Relaxed structures from a DFT study of these cases:
- Mo(CO)6 adsorbed on a full inhibitor layer of isopropanol (bound by iPrOH → C3H7O* + ½ H2; 4.0 per nm²) on bare W(110)
- the reaction Mo(CO)6 → Mo(CO)6* (between the inhibitors) at a full inhibitor layer of isopropanol (bound by iPrOH → C3H7O* + ½ H2; 4.0 per nm²) on bare W(110)
- the reaction [C3H7O]* + Mo(CO)6 → [C3H7O]Mo(CO)5* + CO at a full inhibitor layer of isopropanol (bound by iPrOH → C3H7O* + ½ H2; 4.0 per nm²) on bare W(110)
- Mo(CO)6 adsorbed on a full inhibitor layer of isopropanol (bound by iPrOH → C3H7O* + ½ H2; 4.0 per nm²), less one molecule per cell, on bare W(110)
- the reaction [C3H7O]* + Mo(CO)6 → [C3H7O]Mo(CO)5* + CO at a full inhibitor layer of isopropanol (bound by iPrOH → C3H7O* + ½ H2; 4.0 per nm²), less one molecule per cell, on bare W(110)
- the reaction Mo(CO)6 → Mo(CO)6* (between the inhibitors) at a full inhibitor layer of isopropanol (bound by iPrOH → C3H7O* + ½ H2; 4.0 per nm²), less one molecule per cell, on bare W(110)

They can include metastable forms and reference structures, such as a clean host or a free molecule. Learned potentials proposed many of the starting structures, and made any amorphous part.

A slab (C21H35MoO11W84), relaxed in r2SCAN+rVV10 with the first 42 atoms held:
152
Lattice="12.9382 0 0 -5.9863 11.47 0 0 0 30" pbc="T T F"
W 3.862 0.273 6
W 11.586 0.819 6
W 6.373 1.365 6
W 1.159 1.912 6
W 8.883 2.458 6
W 3.669 3.004 6
W -1.545 3.55 6
W 6.179 4.096 6
W 0.965 4.643 6
W 8.69 5.189 6
W 3.476 5.735 6
W -1.738 6.281 6
W 5.986 6.827 6
W 0.772 7.374 6
W 8.497 7.92 6
W 3.283 8.466 6
W -1.931 9.012 6
W 5.793 9.558 6
W 0.579 10.104 6
W -4.635 10.651 6
W 3.09 11.197 6
W 0 0 8.235
W 7.724 0.546 8.235
W 2.51 1.092 8.235
W 10.235 1.639 8.235
W 5.021 2.185 8.235
W -0.193 2.731 8.235
W 7.531 3.277 8.235
W 2.317 3.823 8.235
W 10.042 4.37 8.235
W 4.828 4.916 8.235
W -0.386 5.462 8.235
W 7.338 6.008 8.235
W 2.124 6.554 8.235
W -3.09 7.101 8.235
W 4.635 7.647 8.235
W -0.579 8.193 8.235
W 7.145 8.739 8.235
W 1.931 9.285 8.235
W -3.283 9.832 8.235
W 4.441 10.378 8.235
W -0.772 10.924 8.235
W 3.861 0.278 10.456
W 11.579 0.82 10.457
W 6.375 1.371 10.481
W 1.153 1.892 10.481
W 8.885 2.465 10.464
W 3.667 2.999 10.487
W -1.544 3.546 10.486
W 6.172 4.092 10.487
W 0.962 4.632 10.474
W 8.685 5.176 10.457
W 3.476 5.743 10.468
W -1.741 6.264 10.475
W 5.978 6.821 10.461
W 0.773 7.385 10.465
W 8.496 7.917 10.477
W 3.283 8.468 10.488
W -1.936 9.007 10.478
W 5.79 9.559 10.489
W 0.574 10.105 10.454
W -4.64 10.651 10.503
W 3.085 11.185 10.479
W 7.726 0.528 12.605
W 10.174 1.576 12.616
W -0.274 2.749 12.649
W 2.287 3.794 12.618
W -0.374 5.531 12.644
W 7.342 6.005 12.593
W 2.096 6.463 12.617
W -0.528 8.183 12.614
W -3.191 9.857 12.619
W -0.748 10.92 12.623
W 12.911 0.01 12.706
W 2.512 1.123 12.697
W 4.964 2.104 12.651
W 7.551 3.297 12.689
W 9.969 4.372 12.678
W 4.828 4.95 12.683
W -3.121 7.081 12.658
W 4.66 7.6 12.683
W 7.155 8.681 12.661
W 1.935 9.241 12.683
W 4.498 10.427 12.654
O 5.778 3.444 14.07
O -1.232 4.229 14.075
O -4.013 8.561 14.072
O 3.664 9.069 14.066
O 1.347 0.242 14.311
H 0.8 1.925 15.332
C 5.655 3.291 15.529
C -1.381 4.445 15.518
C -3.975 8.599 15.534
C 3.77 9.059 15.529
C 1.11 0.896 15.576
H 9.933 3.038 15.624
H 3.919 4.557 15.596
H -2.05 5.311 15.587
H 3.443 6.929 15.566
H -1.929 9.277 15.584
H 12.042 0.124 15.697
H 7.545 2.263 15.691
H 5.075 2.373 15.671
H 0.386 5.67 15.656
H -2.111 7.529 15.72
H 7.054 7.603 15.67
H 4.849 9.001 15.721
H 3.712 11.219 15.678
H 3.174 1.449 15.765
H 8.452 6.524 15.787
H -4.377 9.581 15.784
H 2.142 10.422 15.841
H 7.638 4.02 15.917
H 5.454 5.399 15.888
H 1.99 7.9 15.862
O -0.379 11.271 15.94
H 11.518 2.348 15.99
H 0.666 3.961 16.01
C -2.547 8.488 16.016
C 7.034 3.131 16.12
C 10.889 3.23 16.117
C 4.899 4.475 16.077
C -0.043 4.784 16.132
C 8.067 7.508 16.074
C 3.065 7.831 16.056
C 3.204 10.343 16.09
C -0.007 0.202 16.33
C 2.407 0.943 16.356
H 7.231 10.666 16.645
H -3.23 11.401 16.58
H 3.223 7.741 17.133
H -2.527 8.563 17.106
C -0.295 11.326 17.076
H -0.26 0.773 17.226
H 6.959 3.001 17.203
H 10.712 3.386 17.184
H 4.752 4.364 17.153
H -0.173 4.981 17.199
H 8.024 7.57 17.164
H 3.321 10.341 17.177
H 2.265 1.482 17.297
O 8.752 1.248 18.795
C 7.724 0.767 18.913
O 1.167 8.458 19.022
C 0.714 9.505 19.061
Mo -0.122 11.383 19.122
C 5.002 1.772 19.182
O 4.501 2.798 19.227
C -1.997 10.565 19.286
O -3.048 10.126 19.372
C 0.079 11.4 21.166
O 0.2 11.41 22.302

A slab (C21H35MoO11W84), relaxed in r2SCAN+rVV10 with the first 42 atoms held:
152
Lattice="12.9382 0 0 -5.9863 11.47 0 0 0 30" pbc="T T F"
W 3.862 0.273 6
W 11.586 0.819 6
W 6.373 1.365 6
W 1.159 1.912 6
W 8.883 2.458 6
W 3.669 3.004 6
W -1.545 3.55 6
W 6.179 4.096 6
W 0.965 4.643 6
W 8.69 5.189 6
W 3.476 5.735 6
W -1.738 6.281 6
W 5.986 6.827 6
W 0.772 7.374 6
W 8.497 7.92 6
W 3.283 8.466 6
W -1.931 9.012 6
W 5.793 9.558 6
W 0.579 10.104 6
W -4.635 10.651 6
W 3.09 11.197 6
W 0 0 8.235
W 7.724 0.546 8.235
W 2.51 1.092 8.235
W 10.235 1.639 8.235
W 5.021 2.185 8.235
W -0.193 2.731 8.235
W 7.531 3.277 8.235
W 2.317 3.823 8.235
W 10.042 4.37 8.235
W 4.828 4.916 8.235
W -0.386 5.462 8.235
W 7.338 6.008 8.235
W 2.124 6.554 8.235
W -3.09 7.101 8.235
W 4.635 7.647 8.235
W -0.579 8.193 8.235
W 7.145 8.739 8.235
W 1.931 9.285 8.235
W -3.283 9.832 8.235
W 4.441 10.378 8.235
W -0.772 10.924 8.235
W 3.502 5.736 10.434
W -1.945 9.038 10.43
W -4.67 10.663 10.446
W 3.855 0.259 10.458
W 11.596 0.84 10.466
W 6.355 1.36 10.49
W 1.16 1.907 10.469
W 8.891 2.472 10.471
W 3.681 2.998 10.465
W -1.534 3.571 10.501
W 6.195 4.1 10.482
W 0.963 4.643 10.491
W 8.691 5.188 10.469
W -1.72 6.28 10.485
W 5.984 6.818 10.474
W 0.782 7.388 10.486
W 8.49 7.928 10.474
W 3.273 8.449 10.495
W 5.773 9.558 10.463
W 0.585 10.102 10.524
W 3.08 11.17 10.485
W 2.502 1.144 12.626
W 10.232 1.592 12.603
W 4.962 2.134 12.624
W 2.374 3.824 12.56
W 2.14 6.479 12.646
W -3.109 7.077 12.615
W 4.57 7.612 12.649
W 7.162 8.764 12.637
W -3.291 9.878 12.606
W 4.493 10.446 12.617
W 6.915 11.404 12.645
W 7.791 0.634 12.658
W -0.161 2.725 12.734
W 7.587 3.374 12.674
W 10.062 4.328 12.684
W 4.875 4.984 12.662
W -0.321 5.463 12.745
W 7.332 6.018 12.653
W -0.726 8.176 12.662
W -0.724 10.959 12.808
W 1.879 9.23 12.939
C 0.76 7.683 14.042
O 0.87 1.1 14.143
O 5.795 3.423 14.06
O 8.164 7.353 14.072
O 3.806 9.119 14.087
O -1.155 4.151 14.173
C -1.808 9.747 14.212
C 1.148 10.781 14.216
O 0.972 6.349 14.38
O -3.056 9.737 14.634
O 7.68 0.395 14.725
H 0.972 3.533 15.405
H -2.577 6.639 15.355
H 5.315 9.143 15.419
Mo -0.071 9.311 15.364
H 5.3 2.003 15.465
C 5.642 3.045 15.489
H 3.704 3.999 15.499
H 9.166 5.327 15.497
H 4.376 6.908 15.474
C 8.341 7.308 15.54
C 4.227 9.051 15.497
C 0.938 0.897 15.61
H 7.704 2.476 15.649
C -1.093 4.135 15.645
H -5.099 10.217 15.559
H 3.001 0.282 15.69
H 2.753 2.039 15.736
H 11.291 2.041 15.702
H 6.594 6.09 15.722
H 6.245 10.998 15.671
H 9.93 3.155 15.777
C 9.434 6.327 15.849
H -4.272 8.311 15.805
H 3.894 11.159 15.787
H 2.778 7.519 15.861
H 0.32 1.689 16.022
H -1.524 5.084 15.956
C 3.839 7.69 16.016
C -5.655 11.043 16
C 2.362 1.079 16.072
C 10.958 3 16.112
C 4.598 3.93 16.126
C 0.351 4.083 16.12
H 6.335 7.789 16.12
C 6.989 3.12 16.162
H 7.357 4.146 16.175
H 0.772 5.08 16.206
C 7.037 6.967 16.199
H 4.98 4.939 16.285
C 3.695 10.213 16.295
H 2.621 10.134 16.457
C -1.548 8.839 16.597
C 0.018 10.837 16.649
C 0.755 8.14 16.774
H 9.614 6.301 16.925
H 4.313 3.517 17.096
H 0.417 3.588 17.091
H 4.057 7.603 17.082
H -5.628 10.947 17.089
H 2.395 1.055 17.165
H 6.898 2.767 17.191
H 10.965 2.937 17.202
H 7.199 6.752 17.257
H 4.195 10.22 17.267
O 6.039 0.237 17.402
O -2.367 8.695 17.399
O 1.039 7.44 17.648

A slab (C21H35MoO11W84), relaxed in r2SCAN+rVV10 with the first 42 atoms held:
152
Lattice="12.9382 0 0 -5.9863 11.47 0 0 0 30" pbc="T T F"
W 3.862 0.273 6
W 11.586 0.819 6
W 6.373 1.365 6
W 1.159 1.912 6
W 8.883 2.458 6
W 3.669 3.004 6
W -1.545 3.55 6
W 6.179 4.096 6
W 0.965 4.643 6
W 8.69 5.189 6
W 3.476 5.735 6
W -1.738 6.281 6
W 5.986 6.827 6
W 0.772 7.374 6
W 8.497 7.92 6
W 3.283 8.466 6
W -1.931 9.012 6
W 5.793 9.558 6
W 0.579 10.104 6
W -4.635 10.651 6
W 3.09 11.197 6
W 0 0 8.235
W 7.724 0.546 8.235
W 2.51 1.092 8.235
W 10.235 1.639 8.235
W 5.021 2.185 8.235
W -0.193 2.731 8.235
W 7.531 3.277 8.235
W 2.317 3.823 8.235
W 10.042 4.37 8.235
W 4.828 4.916 8.235
W -0.386 5.462 8.235
W 7.338 6.008 8.235
W 2.124 6.554 8.235
W -3.09 7.101 8.235
W 4.635 7.647 8.235
W -0.579 8.193 8.235
W 7.145 8.739 8.235
W 1.931 9.285 8.235
W -3.283 9.832 8.235
W 4.441 10.378 8.235
W -0.772 10.924 8.235
W 3.856 0.26 10.447
W 3.508 5.73 10.431
W -1.947 9.034 10.441
W -4.666 10.666 10.444
W 11.594 0.841 10.464
W 6.357 1.36 10.488
W 1.158 1.91 10.468
W 8.89 2.47 10.474
W 3.679 2.996 10.47
W -1.538 3.574 10.496
W 6.194 4.096 10.481
W 0.964 4.642 10.49
W 8.687 5.191 10.469
W -1.725 6.285 10.494
W 5.985 6.817 10.47
W 0.792 7.389 10.482
W 8.496 7.931 10.484
W 3.274 8.452 10.499
W 5.772 9.559 10.459
W 0.58 10.1 10.532
W 3.078 11.17 10.481
W 2.507 1.116 12.634
W 10.23 1.597 12.596
W 4.967 2.141 12.623
W 2.378 3.824 12.565
W 7.33 6.014 12.641
W 2.164 6.471 12.638
W 4.574 7.614 12.647
W 7.167 8.766 12.621
W -3.288 9.909 12.628
W 4.482 10.442 12.618
W 6.91 11.409 12.631
W 7.782 0.617 12.665
W -0.164 2.727 12.736
W 7.584 3.365 12.673
W 10.058 4.347 12.689
W 4.869 4.982 12.67
W -0.321 5.472 12.72
W -3.12 7.054 12.658
W -0.742 8.193 12.688
W -0.731 10.963 12.766
W 1.884 9.227 12.942
C 0.85 7.717 14.046
O 0.832 1.158 14.104
O 5.802 3.428 14.079
O -1.204 4.182 14.141
O 8.105 7.372 14.06
O 3.847 9.097 14.106
C -1.885 9.225 14.144
C 0.984 10.872 14.223
O 0.968 6.363 14.349
O -3.09 9.471 14.625
O 7.619 0.438 14.723
Mo -0.049 9.318 15.336
H 5.132 2.002 15.405
H 0.795 3.679 15.403
H 5.381 8.926 15.421
C 5.561 3.009 15.491
H 3.708 4.115 15.453
H 5.916 7.01 15.533
C 8.04 7.401 15.539
C 4.305 9.12 15.508
H 6.738 10.625 15.463
H 4.724 11.222 15.545
C 0.85 1.024 15.576
C -1.22 4.352 15.608
H 6.945 5.592 15.633
H 2.975 0.917 15.656
H 7.611 2.382 15.664
H 9.722 3.537 15.697
H -1.554 5.379 15.749
H 3.805 7.038 15.742
H -2.751 7.288 15.675
H 2.348 2.566 15.758
H 7.96 8.458 15.789
H -4.472 10.473 15.847
H 0.024 1.651 15.911
H 9.327 5.742 15.898
H 10.992 2.351 15.989
C 6.832 6.623 15.971
H 3.073 10.831 15.979
C -5.367 11.068 16.01
C 2.176 1.539 16.066
C 4.566 3.957 16.115
C 9.304 6.813 16.102
C 4.101 10.5 16.081
C 6.868 2.923 16.246
C 10.698 3.389 16.168
C 0.184 4.18 16.157
H 5.018 4.926 16.318
C 3.636 7.99 16.254
H 2.56 8.143 16.319
H 0.659 5.133 16.362
H 7.249 3.907 16.516
C -1.338 10.27 16.519
C -0.364 7.798 16.597
C 1.053 9.931 16.894
H 4.205 3.541 17.058
H 0.186 3.577 17.066
H 6.744 6.631 17.061
H 4.377 10.508 17.137
H -5.607 11.062 17.077
H 2.226 1.48 17.156
H 6.702 2.359 17.167
H 10.598 3.543 17.244
H -3.606 6.962 17.184
H 4.045 7.924 17.265
O -2.064 10.727 17.288
O -0.486 7.005 17.43
O 1.496 10.303 17.894

A slab (C21H35MoO11W84), relaxed in r2SCAN+rVV10 with the first 42 atoms held:
152
Lattice="12.9382 0 0 -5.9863 11.47 0 0 0 30" pbc="T T F"
W 3.862 0.273 6
W 11.586 0.819 6
W 6.373 1.365 6
W 1.159 1.912 6
W 8.883 2.458 6
W 3.669 3.004 6
W -1.545 3.55 6
W 6.179 4.096 6
W 0.965 4.643 6
W 8.69 5.189 6
W 3.476 5.735 6
W -1.738 6.281 6
W 5.986 6.827 6
W 0.772 7.374 6
W 8.497 7.92 6
W 3.283 8.466 6
W -1.931 9.012 6
W 5.793 9.558 6
W 0.579 10.104 6
W -4.635 10.651 6
W 3.09 11.197 6
W 0 0 8.235
W 7.724 0.546 8.235
W 2.51 1.092 8.235
W 10.235 1.639 8.235
W 5.021 2.185 8.235
W -0.193 2.731 8.235
W 7.531 3.277 8.235
W 2.317 3.823 8.235
W 10.042 4.37 8.235
W 4.828 4.916 8.235
W -0.386 5.462 8.235
W 7.338 6.008 8.235
W 2.124 6.554 8.235
W -3.09 7.101 8.235
W 4.635 7.647 8.235
W -0.579 8.193 8.235
W 7.145 8.739 8.235
W 1.931 9.285 8.235
W -3.283 9.832 8.235
W 4.441 10.378 8.235
W -0.772 10.924 8.235
W 3.624 3.006 10.446
W 0.777 7.372 10.439
W 0.587 10.079 10.438
W 3.112 11.171 10.443
W 3.858 0.295 10.487
W 11.596 0.814 10.463
W 6.399 1.359 10.469
W 1.156 1.917 10.481
W 8.881 2.441 10.475
W -1.557 3.548 10.476
W 6.163 4.071 10.522
W 0.925 4.644 10.456
W 8.666 5.164 10.482
W 3.461 5.727 10.456
W -1.747 6.293 10.491
W 5.985 6.804 10.477
W 8.497 7.923 10.499
W 3.293 8.457 10.473
W -1.927 9.024 10.516
W 5.791 9.535 10.472
W -4.63 10.659 10.494
W 12.888 0.003 12.6
W 7.759 0.488 12.645
W 10.215 1.567 12.588
W 2.276 3.857 12.642
W -0.396 5.521 12.608
W 2.079 6.492 12.579
W 1.951 9.253 12.613
W 4.475 10.401 12.645
W -0.666 10.954 12.631
W 4.811 2.218 12.694
W -0.248 2.712 12.663
W 10.001 4.33 12.682
W 4.828 4.964 12.689
W 7.348 5.977 12.662
W -3.184 7.005 12.658
W 4.637 7.621 12.66
W 7.138 8.688 12.668
W 7.572 3.228 12.782
W -0.54 8.177 12.776
W -3.197 9.875 12.752
W 2.378 1.035 12.883
C 5.981 1.045 14.035
C 3.83 3.313 14.039
O -1.198 4.184 14.048
O 3.603 9.01 14.033
O 6.528 4.681 14.125
O -4.078 8.486 14.086
C -1.533 9.736 14.2
O 7.223 1.613 14.335
O -1.037 8.585 14.691
O 2.959 3.785 14.823
Mo 4.27 0.217 14.992
O 2.357 1.085 14.95
H 12.904 0.01 15.419
H 2.599 6.987 15.418
H 6.731 9.324 15.406
H 0.86 2.318 15.491
H 5.768 3.397 15.48
C -1.401 4.444 15.487
H -2.218 5.169 15.503
H 4.552 5.645 15.548
C 3.577 8.913 15.507
H 10.264 2.714 15.627
C 6.287 4.352 15.552
H 0.049 6.031 15.565
H 6.856 7.569 15.583
C -4.196 8.562 15.558
H 9.166 6.498 15.731
H 1.493 8.365 15.655
H 4.207 10.965 15.746
H 8.226 3.447 15.766
H 4.557 8.498 15.765
H -3.764 9.529 15.819
H 2.451 10.726 15.815
H 0.717 4.432 15.941
C 2.477 7.96 15.911
C 7.278 8.52 15.907
C 1.425 1.506 15.962
H -2.356 7.533 16.017
C -0.155 5.077 16.062
C 3.416 10.294 16.093
H -1.027 2.445 16.208
C 11.101 3.169 16.164
C 5.369 5.355 16.212
C -3.425 7.429 16.182
C 0.507 0.357 16.308
C 7.589 4.165 16.282
C 5.267 1.161 16.428
H 8.119 5.109 16.399
H 5.902 6.245 16.543
C -1.74 10.511 16.574
H -4.895 11.003 16.72
H 2.864 2.797 16.923
H 2.514 7.797 16.991
H 7.141 8.627 16.986
H -0.228 0.653 17.061
H 4.927 4.88 17.091
H -0.309 5.272 17.127
C 2.143 2.027 17.189
H 10.777 3.395 17.183
H 3.465 10.228 17.181
O 5.922 1.564 17.293
H 7.371 3.771 17.276
H -3.617 7.395 17.257
O -1.643 9.819 17.498
H 2.655 1.216 17.713
H 1.407 2.459 17.873
O 9.008 0.976 18.644
C 8.73 2.027 18.939

A slab (C20H35MoO10W84), relaxed in r2SCAN+rVV10 with the first 42 atoms held:
150
Lattice="12.9382 0 0 -5.9863 11.47 0 0 0 30" pbc="T T F"
W 3.862 0.273 6
W 11.586 0.819 6
W 6.373 1.365 6
W 1.159 1.912 6
W 8.883 2.458 6
W 3.669 3.004 6
W -1.545 3.55 6
W 6.179 4.096 6
W 0.965 4.643 6
W 8.69 5.189 6
W 3.476 5.735 6
W -1.738 6.281 6
W 5.986 6.827 6
W 0.772 7.374 6
W 8.497 7.92 6
W 3.283 8.466 6
W -1.931 9.012 6
W 5.793 9.558 6
W 0.579 10.104 6
W -4.635 10.651 6
W 3.09 11.197 6
W 0 0 8.235
W 7.724 0.546 8.235
W 2.51 1.092 8.235
W 10.235 1.639 8.235
W 5.021 2.185 8.235
W -0.193 2.731 8.235
W 7.531 3.277 8.235
W 2.317 3.823 8.235
W 10.042 4.37 8.235
W 4.828 4.916 8.235
W -0.386 5.462 8.235
W 7.338 6.008 8.235
W 2.124 6.554 8.235
W -3.09 7.101 8.235
W 4.635 7.647 8.235
W -0.579 8.193 8.235
W 7.145 8.739 8.235
W 1.931 9.285 8.235
W -3.283 9.832 8.235
W 4.441 10.378 8.235
W -0.772 10.924 8.235
W 3.624 3.006 10.447
W 0.777 7.371 10.439
W 0.587 10.079 10.439
W 3.112 11.172 10.442
W 3.858 0.295 10.487
W 11.596 0.814 10.462
W 6.398 1.36 10.469
W 1.157 1.917 10.48
W 8.88 2.441 10.475
W -1.557 3.549 10.476
W 6.163 4.071 10.523
W 0.925 4.644 10.456
W 8.665 5.164 10.481
W 3.461 5.727 10.457
W -1.747 6.293 10.491
W 5.984 6.804 10.479
W 8.497 7.923 10.498
W 3.294 8.457 10.474
W -1.926 9.024 10.516
W 5.791 9.535 10.472
W -4.63 10.66 10.494
W 12.889 0.003 12.6
W 7.758 0.49 12.643
W 10.215 1.566 12.587
W 2.275 3.858 12.642
W -0.397 5.521 12.609
W 2.08 6.492 12.579
W 1.953 9.251 12.613
W 4.476 10.402 12.642
W -0.666 10.954 12.632
W 4.812 2.218 12.695
W -0.248 2.711 12.662
W 10 4.331 12.679
W 4.827 4.966 12.691
W 7.348 5.978 12.662
W -3.184 7.004 12.656
W 4.633 7.622 12.664
W 7.137 8.689 12.667
W 7.57 3.23 12.782
W -0.539 8.176 12.777
W -3.197 9.875 12.751
W 2.378 1.035 12.882
C 5.981 1.045 14.036
C 3.83 3.314 14.04
O -1.203 4.178 14.045
O 3.605 9.025 14.041
O 6.53 4.686 14.128
O -4.077 8.483 14.084
C -1.533 9.736 14.199
O 7.224 1.611 14.337
O -1.04 8.584 14.692
O 2.957 3.783 14.822
Mo 4.27 0.216 14.991
O 2.36 1.086 14.95
H 12.912 0.003 15.426
H 6.738 9.322 15.41
H 0.861 2.313 15.496
H 5.79 3.387 15.476
C -1.414 4.411 15.487
H -2.239 5.128 15.514
H 2.603 7.031 15.468
C 3.573 8.962 15.516
H 10.253 2.677 15.594
C 6.3 4.347 15.555
H 4.541 5.608 15.575
H 0.021 6.009 15.594
H 6.853 7.566 15.582
C -4.192 8.549 15.556
H 8.281 3.531 15.701
H 9.159 6.481 15.707
H 1.49 8.409 15.66
H 4.196 11.02 15.705
H 4.552 8.557 15.789
H -3.752 9.51 15.824
H 2.44 10.78 15.77
H 0.703 4.411 15.947
C 2.473 8.015 15.935
C 7.282 8.514 15.908
C 1.43 1.503 15.965
H -2.357 7.506 16.003
H -1.031 2.393 16.142
C 11.097 3.117 16.134
C -0.176 5.045 16.076
C 3.404 10.358 16.067
C 5.375 5.335 16.225
C -3.427 7.405 16.168
C 0.518 0.349 16.313
C 7.607 4.165 16.278
C 5.251 1.167 16.435
H 8.089 5.119 16.482
H 5.897 6.237 16.542
C -1.736 10.507 16.57
H -4.876 10.997 16.717
H 2.865 2.8 16.924
H 2.501 7.88 17.019
H 7.149 8.619 16.988
H -0.212 0.64 17.072
H 4.957 4.857 17.114
H -0.334 5.221 17.143
C 2.147 2.027 17.191
H 10.784 3.307 17.163
H 7.409 3.667 17.229
H -3.617 7.361 17.243
H 3.445 10.322 17.158
O 5.889 1.576 17.309
O -1.641 9.812 17.492
H 2.662 1.219 17.715
H 1.41 2.457 17.874
